Relaxed structures from a DFT study of Rh on Si's site at the Frank partial of interstitial type in Si (Fd-3m)

They can include metastable forms and reference structures, such as a clean host or a free molecule. Learned potentials proposed many of the starting structures, and made any amorphous part.

The defect in the dipole's cell (RhSi623, net moment 1 μB), relaxed in r2SCAN:
624
Lattice="20.0514 -20.3168 -0.0005 20.2121 20.3168 -0.0013 0 0 15.3992" pbc="T T T"
Si 25.365 -12.382 0.022
Si 18.649 -9.764 0.022
Si 14.113 -9.183 0.006
Si 20.897 -9.011 0.041
Si 14.13 -6.787 0.044
Si 25.558 6.78 0.038
Si 18.791 9.032 0.036
Si 25.576 9.172 0.001
Si 21.042 9.772 0.017
Si 14.333 12.422 0.015
Si 25.381 -10.036 0.058
Si 27.666 -9.497 0.1
Si 27.667 -7.109 0.114
Si 20.919 -6.66 0.078
Si 29.935 -6.513 0.123
Si 23.197 -5.968 0.097
Si 16.363 -5.907 0.068
Si 23.238 -3.592 0.135
Si 16.376 -3.525 0.118
Si 11.797 -2.819 0.121
Si 18.653 -2.74 0.127
Si 21.029 2.752 0.125
Si 27.901 2.819 0.112
Si 23.308 3.53 0.113
Si 16.447 3.61 0.138
Si 23.322 5.911 0.064
Si 16.489 5.988 0.097
Si 9.778 6.571 0.131
Si 18.767 6.679 0.076
Si 12.041 7.157 0.116
Si 12.037 9.542 0.097
Si 14.32 10.076 0.055
Si 29.964 -4.105 0.159
Si 25.524 -2.881 0.16
Si 18.703 -0.366 0.189
Si 20.977 0.379 0.187
Si 14.162 2.898 0.167
Si 9.761 4.171 0.177
Si 25.506 -0.461 0.274
Si 14.171 0.474 0.279
Si 11.912 -0.297 0.426
Si 27.765 0.309 0.41
Si 31.412 1.36 1.438
Si 8.306 -1.346 1.476
Si 6.019 -1.14 1.603
Si 33.699 1.15 1.624
Si 35.844 -1.925 1.735
Si 33.727 -1.105 1.68
Si 5.96 1.122 1.66
Si 3.852 1.956 1.743
Si 22.092 18.348 1.735
Si 19.775 -19.15 1.765
Si 6.388 -4.777 1.841
Si 8.506 -3.644 1.841
Si 37.849 1.99 1.767
Si 22.13 16.007 1.835
Si 19.943 19.156 1.752
Si 24.126 -16.061 1.875
Si 17.583 -15.992 1.859
Si 19.774 -15.201 1.866
Si 13.087 -13.229 1.871
Si 26.446 -13.247 1.946
Si 19.761 -12.871 1.904
Si 15.266 -12.242 1.894
Si 21.994 -12.141 1.923
Si 15.272 -9.885 1.929
Si 10.811 -9.598 1.889
Si 17.499 -9.024 1.949
Si 10.856 -7.214 1.887
Si 33.33 -4.692 1.873
Si 35.629 -4.224 1.872
Si 31.196 3.64 1.851
Si 6.369 4.742 1.9
Si 33.317 4.763 1.858
Si 28.845 7.183 1.875
Si 22.19 9.031 1.945
Si 28.889 9.567 1.884
Si 24.42 9.884 1.923
Si 17.693 12.186 1.903
Si 24.429 12.241 1.886
Si 19.936 12.887 1.896
Si 26.614 13.213 1.866
Si 13.249 13.293 1.932
Si 19.934 15.216 1.853
Si 28.742 -10.427 2.027
Si 22.013 -9.806 1.962
Si 24.287 -9.176 1.985
Si 31.001 -7.471 2.031
Si 24.307 -6.813 2.018
Si 17.515 -6.662 1.989
Si 26.587 -6.19 2.042
Si 12.974 -6.044 1.971
Si 19.776 -5.884 2.007
Si 12.964 -3.604 2.035
Si 19.806 -3.519 2.047
Si 15.222 -2.74 2.05
Si 24.463 2.748 2.044
Si 19.876 3.535 2.045
Si 26.727 3.604 2.026
Si 19.908 5.9 2.004
Si 26.715 6.038 1.966
Si 13.105 6.218 2.045
Si 22.172 6.67 1.985
Si 15.385 6.839 2.019
Si 8.697 7.508 2.04
Si 15.405 9.205 1.981
Si 17.676 9.844 1.951
Si 10.956 10.463 2.026
Si 26.623 -3.784 2.074
Si 28.902 -3.133 2.121
Si 22.093 -2.786 2.063
Si 22.113 -0.409 2.121
Si 17.563 0.424 2.122
Si 17.589 2.803 2.066
Si 10.793 3.16 2.137
Si 13.069 3.808 2.082
Si 15.299 -0.342 2.175
Si 24.378 0.352 2.17
Si 28.809 -0.701 2.406
Si 10.877 0.719 2.426
Si 8.829 -0.073 3.339
Si 30.866 0.087 3.297
Si 5.042 -1.933 3.55
Si 32.526 -1.585 3.593
Si 7.157 1.594 3.582
Si 34.67 1.943 3.562
Si 20.781 -18.344 3.694
Si 2.887 -1.162 3.652
Si 36.847 -1.142 3.664
Si 2.864 1.151 3.673
Si 36.821 1.169 3.659
Si 18.933 18.355 3.684
Si 20.844 -16.002 3.786
Si 23.058 -15.262 3.804
Si 16.474 -15.228 3.781
Si 16.434 -12.908 3.817
Si 23.083 -12.948 3.845
Si 18.646 -12.101 3.832
Si 11.955 -10.249 3.819
Si 9.709 -6.559 3.804
Si 5.185 -4.224 3.757
Si 9.729 -4.165 3.789
Si 32.241 -3.87 3.809
Si 7.449 3.881 3.822
Si 29.962 4.159 3.789
Si 34.52 4.226 3.777
Si 29.985 6.546 3.801
Si 32.123 7.703 3.797
Si 27.742 10.232 3.812
Si 21.047 12.113 3.825
Si 27.785 12.598 3.794
Si 23.261 12.917 3.807
Si 16.612 12.971 3.838
Si 23.226 15.239 3.766
Si 16.643 15.283 3.797
Si 18.861 16.014 3.776
Si 25.361 -12.389 3.872
Si 25.373 -10.045 3.908
Si 18.649 -9.761 3.871
Si 27.656 -9.513 3.949
Si 14.114 -9.176 3.856
Si 20.897 -9.01 3.89
Si 14.131 -6.783 3.894
Si 20.919 -6.659 3.928
Si 23.197 -5.968 3.946
Si 16.364 -5.904 3.918
Si 23.322 5.912 3.913
Si 16.489 5.991 3.948
Si 18.767 6.683 3.924
Si 25.558 6.782 3.888
Si 18.789 9.036 3.882
Si 25.577 9.174 3.851
Si 12.035 9.538 3.947
Si 21.042 9.773 3.866
Si 14.317 10.075 3.902
Si 14.331 12.421 3.86
Si 27.65 -7.131 3.963
Si 29.913 -6.547 3.972
Si 29.929 -4.151 4.011
Si 23.238 -3.592 3.984
Si 16.376 -3.523 3.968
Si 25.524 -2.882 4.008
Si 11.797 -2.821 3.971
Si 18.653 -2.739 3.976
Si 18.7 -0.365 4.039
Si 20.973 0.381 4.037
Si 21.028 2.755 3.975
Si 27.889 2.823 3.964
Si 14.162 2.899 4.016
Si 23.308 3.532 3.962
Si 16.447 3.612 3.988
Si 9.76 4.17 4.027
Si 9.777 6.568 3.98
Si 12.04 7.154 3.966
Si 25.51 -0.461 4.119
Si 14.171 0.474 4.128
Si 11.913 -0.298 4.275
Si 27.77 0.309 4.255
Si 8.306 -1.348 5.326
Si 31.389 1.352 5.291
Si 33.674 1.145 5.442
Si 6.018 -1.141 5.453
Si 33.731 -1.114 5.525
Si 5.96 1.121 5.516
Si 19.758 -19.148 5.608
Si 35.842 -1.941 5.588
Si 3.851 1.954 5.602
Si 37.825 1.983 5.591
Si 22.092 18.348 5.586
Si 19.945 19.158 5.605
Si 24.125 -16.063 5.726
Si 17.568 -15.995 5.699
Si 19.762 -15.205 5.713
Si 13.08 -13.218 5.723
Si 15.263 -12.238 5.744
Si 10.811 -9.596 5.748
Si 10.856 -7.214 5.742
Si 6.387 -4.78 5.692
Si 33.324 -4.726 5.74
Si 35.62 -4.239 5.717
Si 8.506 -3.647 5.691
Si 31.188 3.642 5.689
Si 33.306 4.775 5.704
Si 28.837 7.202 5.736
Si 28.885 9.579 5.741
Si 24.428 12.242 5.737
Si 19.937 12.887 5.747
Si 26.616 13.209 5.717
Si 19.938 15.217 5.704
Si 22.133 16.006 5.686
Si 26.444 -13.25 5.796
Si 19.757 -12.874 5.753
Si 21.991 -12.145 5.773
Si 15.271 -9.882 5.78
Si 22.009 -9.809 5.813
Si 24.284 -9.181 5.835
Si 17.499 -9.023 5.8
Si 17.514 -6.661 5.839
Si 12.975 -6.044 5.824
Si 6.368 4.74 5.751
Si 26.713 6.042 5.817
Si 22.172 6.671 5.835
Si 22.19 9.032 5.795
Si 15.403 9.209 5.834
Si 17.68 9.83 5.809
Si 24.42 9.884 5.774
Si 17.7 12.164 5.768
Si 13.247 13.268 5.791
Si 28.738 -10.434 5.878
Si 30.995 -7.484 5.882
Si 24.302 -6.817 5.868
Si 26.581 -6.199 5.891
Si 19.776 -5.884 5.856
Si 26.615 -3.792 5.924
Si 12.964 -3.604 5.887
Si 19.806 -3.519 5.897
Si 22.092 -2.787 5.912
Si 15.223 -2.74 5.9
Si 24.459 2.748 5.894
Si 17.589 2.803 5.916
Si 19.876 3.538 5.896
Si 26.72 3.606 5.878
Si 13.07 3.807 5.932
Si 19.907 5.905 5.855
Si 13.105 6.217 5.895
Si 15.383 6.842 5.87
Si 8.694 7.503 5.891
Si 10.952 10.454 5.876
Si 28.892 -3.148 5.969
Si 22.112 -0.41 5.967
Si 15.298 -0.341 6.026
Si 17.563 0.424 5.972
Si 24.376 0.352 6.014
Si 10.793 3.16 5.987
Si 28.8 -0.711 6.247
Si 10.879 0.719 6.274
Si 30.85 0.079 7.146
Si 8.833 -0.075 7.187
Si 5.04 -1.932 7.4
Si 32.517 -1.589 7.439
Si 7.164 1.593 7.432
Si 34.668 1.944 7.367
Si 20.754 -18.346 7.545
Si 2.885 -1.161 7.503
Si 36.843 -1.143 7.512
Si 2.844 1.152 7.525
Si 36.815 1.167 7.497
Si 18.93 18.356 7.535
Si 20.836 -16.005 7.633
Si 16.467 -15.232 7.628
Si 5.184 -4.223 7.607
Si 9.728 -4.165 7.64
Si 29.959 4.155 7.634
Si 34.511 4.223 7.62
Si 27.785 12.597 7.649
Si 23.225 15.24 7.619
Si 16.642 15.283 7.645
Si 18.86 16.014 7.624
Si 23.052 -15.265 7.652
Si 23.079 -12.951 7.695
Si 16.431 -12.913 7.665
Si 25.358 -12.392 7.722
Si 18.643 -12.104 7.682
Si 11.958 -10.258 7.677
Si 18.646 -9.764 7.721
Si 14.114 -9.179 7.71
Si 20.894 -9.012 7.741
Si 14.131 -6.785 7.746
Si 9.708 -6.559 7.658
Si 32.236 -3.873 7.662
Si 7.45 3.881 7.672
Si 29.985 6.542 7.651
Si 25.558 6.782 7.74
Si 32.127 7.691 7.659
Si 18.789 9.037 7.743
Si 25.577 9.174 7.702
Si 21.042 9.773 7.717
Si 27.743 10.231 7.672
Si 21.047 12.113 7.676
Si 14.329 12.424 7.725
Si 23.261 12.918 7.659
Si 16.61 12.972 7.691
Si 25.37 -10.048 7.758
Si 27.654 -9.516 7.8
Si 27.647 -7.135 7.813
Si 20.916 -6.661 7.778
Si 29.91 -6.552 7.821
Si 23.194 -5.972 7.797
Si 16.364 -5.906 7.769
Si 23.234 -3.596 7.834
Si 16.377 -3.524 7.818
Si 11.797 -2.821 7.822
Si 18.653 -2.74 7.826
Si 21.028 2.754 7.824
Si 27.885 2.82 7.811
Si 23.307 3.531 7.814
Si 16.447 3.612 7.838
Si 23.322 5.911 7.764
Si 16.489 5.99 7.798
Si 9.777 6.569 7.831
Si 18.766 6.683 7.78
Si 12.04 7.154 7.817
Si 12.035 9.538 7.8
Si 14.317 10.077 7.76
Si 29.923 -4.159 7.859
Si 25.519 -2.888 7.858
Si 18.702 -0.366 7.889
Si 20.975 0.38 7.886
Si 14.162 2.899 7.867
Si 9.761 4.17 7.878
Si 25.498 -0.466 7.964
Si 14.172 0.475 7.979
Si 11.913 -0.297 8.126
Si 27.752 0.301 8.089
Si 31.375 1.351 9.124
Si 8.308 -1.346 9.175
Si 33.662 1.135 9.237
Si 6.02 -1.14 9.301
Si 35.838 -1.927 9.439
Si 33.716 -1.117 9.377
Si 5.962 1.122 9.36
Si 3.853 1.955 9.444
Si 37.79 1.984 9.442
Si 22.088 18.351 9.437
Si 19.732 -19.147 9.468
Si 17.563 -15.999 9.546
Si 6.387 -4.777 9.541
Si 8.505 -3.644 9.541
Si 31.184 3.632 9.532
Si 22.128 16.009 9.538
Si 19.938 19.158 9.459
Si 24.125 -16.061 9.574
Si 19.758 -15.209 9.562
Si 13.088 -13.251 9.583
Si 26.445 -13.247 9.646
Si 19.753 -12.879 9.603
Si 15.262 -12.252 9.597
Si 21.987 -12.148 9.623
Si 15.271 -9.892 9.632
Si 10.812 -9.6 9.601
Si 10.857 -7.216 9.594
Si 33.325 -4.686 9.608
Si 35.625 -4.226 9.562
Si 6.368 4.742 9.6
Si 33.312 4.733 9.571
Si 28.845 7.181 9.596
Si 22.19 9.031 9.645
Si 28.891 9.565 9.598
Si 24.42 9.884 9.624
Si 17.692 12.188 9.633
Si 24.429 12.241 9.587
Si 19.936 12.887 9.597
Si 26.614 13.213 9.567
Si 19.933 15.216 9.555
Si 28.741 -10.428 9.729
Si 22.006 -9.813 9.663
Si 24.281 -9.184 9.685
Si 17.497 -9.028 9.651
Si 30.999 -7.474 9.734
Si 24.298 -6.823 9.719
Si 17.513 -6.665 9.69
Si 26.576 -6.204 9.741
Si 12.974 -6.045 9.674
Si 19.774 -5.886 9.707
Si 12.964 -3.604 9.737
Si 19.805 -3.521 9.747
Si 24.462 2.746 9.745
Si 19.876 3.534 9.746
Si 26.724 3.604 9.729
Si 19.908 5.9 9.705
Si 26.714 6.038 9.668
Si 13.106 6.218 9.746
Si 22.172 6.67 9.685
Si 15.385 6.84 9.72
Si 8.696 7.507 9.741
Si 15.405 9.205 9.685
Si 17.676 9.846 9.667
Si 10.955 10.461 9.728
Si 13.245 13.298 9.651
Si 26.605 -3.804 9.774
Si 28.878 -3.162 9.812
Si 22.092 -2.788 9.763
Si 15.223 -2.74 9.75
Si 22.114 -0.41 9.818
Si 17.564 0.424 9.822
Si 17.589 2.802 9.766
Si 10.793 3.161 9.837
Si 13.07 3.808 9.783
Si 15.299 -0.342 9.876
Si 24.379 0.35 9.867
Si 28.761 -0.74 10.066
Si 10.878 0.719 10.125
Si 30.806 0.022 10.924
Si 8.83 -0.073 11.037
Si 5.043 -1.931 11.247
Si 34.62 1.815 11.209
Si 2.889 -1.16 11.349
Si 7.16 1.595 11.28
Si 20.767 -18.343 11.384
Si 32.596 -1.467 11.38
Si 36.86 -1.162 11.369
Si 36.8 1.134 11.359
Si 2.853 1.153 11.366
Si 18.943 18.341 11.393
Si 20.841 -16.001 11.48
Si 16.462 -15.269 11.486
Si 23.056 -15.26 11.501
Si 16.421 -12.94 11.517
Si 23.084 -12.946 11.544
Si 18.635 -12.118 11.532
Si 11.959 -10.267 11.527
Si 9.707 -6.555 11.505
Si 5.184 -4.222 11.457
Si 9.728 -4.163 11.489
Si 32.279 -3.774 11.541
Si 7.45 3.882 11.521
Si 29.994 4.109 11.504
Si 34.525 4.108 11.474
Si 29.992 6.507 11.514
Si 32.126 7.676 11.507
Si 27.74 10.234 11.518
Si 21.048 12.113 11.524
Si 27.784 12.6 11.496
Si 23.262 12.918 11.507
Si 23.226 15.24 11.466
Si 16.618 15.345 11.525
Si 18.859 16.008 11.479
Si 25.364 -12.384 11.571
Si 25.379 -10.038 11.608
Si 18.642 -9.774 11.571
Si 27.664 -9.5 11.65
Si 14.113 -9.184 11.559
Si 20.891 -9.017 11.591
Si 14.13 -6.788 11.596
Si 20.915 -6.665 11.629
Si 23.194 -5.972 11.647
Si 16.363 -5.907 11.618
Si 23.322 5.91 11.613
Si 16.49 5.988 11.648
Si 18.767 6.68 11.627
Si 25.558 6.78 11.589
Si 18.791 9.033 11.588
Si 25.576 9.173 11.551
Si 12.037 9.542 11.65
Si 21.042 9.773 11.566
Si 14.32 10.077 11.606
Si 14.332 12.423 11.568
Si 16.6 13.016 11.558
Si 27.663 -7.113 11.664
Si 29.93 -6.516 11.67
Si 29.958 -4.109 11.708
Si 23.234 -3.596 11.685
Si 16.376 -3.525 11.668
Si 25.52 -2.886 11.708
Si 11.797 -2.82 11.671
Si 18.653 -2.74 11.676
Si 18.702 -0.367 11.739
Si 20.976 0.379 11.737
Si 21.029 2.752 11.675
Si 27.896 2.817 11.659
Si 14.162 2.898 11.716
Si 23.309 3.53 11.664
Si 16.447 3.611 11.688
Si 9.761 4.171 11.727
Si 9.778 6.571 11.681
Si 12.041 7.157 11.667
Si 25.509 -0.464 11.816
Si 14.171 0.474 11.828
Si 27.772 0.303 11.941
Si 11.913 -0.297 11.975
Si 31.312 1.195 12.914
Si 8.305 -1.345 13.025
Si 6.018 -1.139 13.151
Si 33.711 -0.485 13.241
Si 5.96 1.123 13.209
Rh 33.477 1.89 13.166
Si 19.751 -19.145 13.301
Si 35.705 -1.726 13.286
Si 3.85 1.957 13.292
Si 37.811 1.97 13.285
Si 22.098 18.349 13.285
Si 19.954 19.161 13.304
Si 24.125 -16.06 13.423
Si 17.576 -16.009 13.401
Si 19.766 -15.208 13.411
Si 15.261 -12.26 13.446
Si 10.809 -9.595 13.443
Si 10.856 -7.213 13.439
Si 6.387 -4.776 13.391
Si 33.326 -4.705 13.438
Si 35.572 -4.077 13.415
Si 8.505 -3.643 13.39
Si 31.254 3.515 13.38
Si 6.369 4.744 13.45
Si 33.366 4.696 13.438
Si 33.3 7.048 13.423
Si 28.84 7.189 13.435
Si 28.888 9.571 13.44
Si 24.429 12.241 13.436
Si 19.938 12.884 13.446
Si 26.614 13.214 13.416
Si 19.938 15.212 13.404
Si 22.132 16.007 13.386
Si 26.447 -13.245 13.495
Si 19.757 -12.877 13.452
Si 21.991 -12.144 13.472
Si 15.269 -9.897 13.48
Si 22.011 -9.809 13.512
Si 24.286 -9.177 13.534
Si 17.496 -9.031 13.499
Si 17.512 -6.667 13.539
Si 12.974 -6.043 13.522
Si 26.714 6.036 13.516
Si 22.172 6.67 13.535
Si 22.19 9.031 13.494
Si 15.405 9.205 13.532
Si 17.677 9.838 13.509
Si 24.42 9.884 13.473
Si 17.696 12.177 13.467
Si 13.253 13.285 13.49
Si 28.744 -10.424 13.578
Si 31.003 -7.464 13.582
Si 24.306 -6.814 13.568
Si 26.587 -6.19 13.592
Si 19.774 -5.887 13.557
Si 26.619 -3.785 13.624
Si 12.964 -3.603 13.586
Si 19.805 -3.521 13.597
Si 22.092 -2.788 13.613
Si 15.223 -2.74 13.599
Si 24.464 2.746 13.595
Si 17.589 2.802 13.615
Si 19.876 3.534 13.596
Si 26.728 3.599 13.577
Si 13.069 3.808 13.632
Si 19.908 5.899 13.554
Si 13.106 6.217 13.595
Si 15.384 6.839 13.569
Si 8.698 7.51 13.59
Si 10.956 10.469 13.576
Si 28.896 -3.133 13.667
Si 22.116 -0.41 13.668
Si 15.299 -0.342 13.726
Si 17.564 0.423 13.672
Si 24.383 0.35 13.717
Si 10.793 3.161 13.686
Si 28.781 -0.707 13.951
Si 10.878 0.719 13.975
Si 8.83 -0.074 14.887
Si 30.835 0.056 14.87
Si 5.043 -1.931 15.099
Si 32.6 -1.482 15.079
Si 7.16 1.595 15.129
Si 34.733 1.857 15.137
Si 20.765 -18.343 15.234
Si 2.889 -1.16 15.202
Si 36.866 -1.145 15.207
Si 2.851 1.154 15.216
Si 36.884 1.153 15.233
Si 18.944 18.343 15.225
Si 20.843 -16.001 15.333
Si 16.493 -15.239 15.336
Si 5.184 -4.221 15.307
Si 9.727 -4.162 15.338
Si 32.281 -3.783 15.329
Si 30.002 4.111 15.319
Si 29.992 6.511 15.338
Si 32.124 7.68 15.345
Si 27.784 12.6 15.345
Si 23.227 15.239 15.316
Si 16.618 15.342 15.315
Si 18.859 16.009 15.321
Si 23.058 -15.259 15.352
Si 16.436 -12.919 15.367
Si 23.085 -12.944 15.394
Si 18.647 -12.104 15.381
Si 11.957 -10.264 15.364
Si 9.707 -6.555 15.353
Si 7.449 3.882 15.371
Si 34.568 4.15 15.367
Si 27.74 10.234 15.364
Si 21.048 12.112 15.375
Si 23.262 12.917 15.357
Si 16.601 13.014 15.371
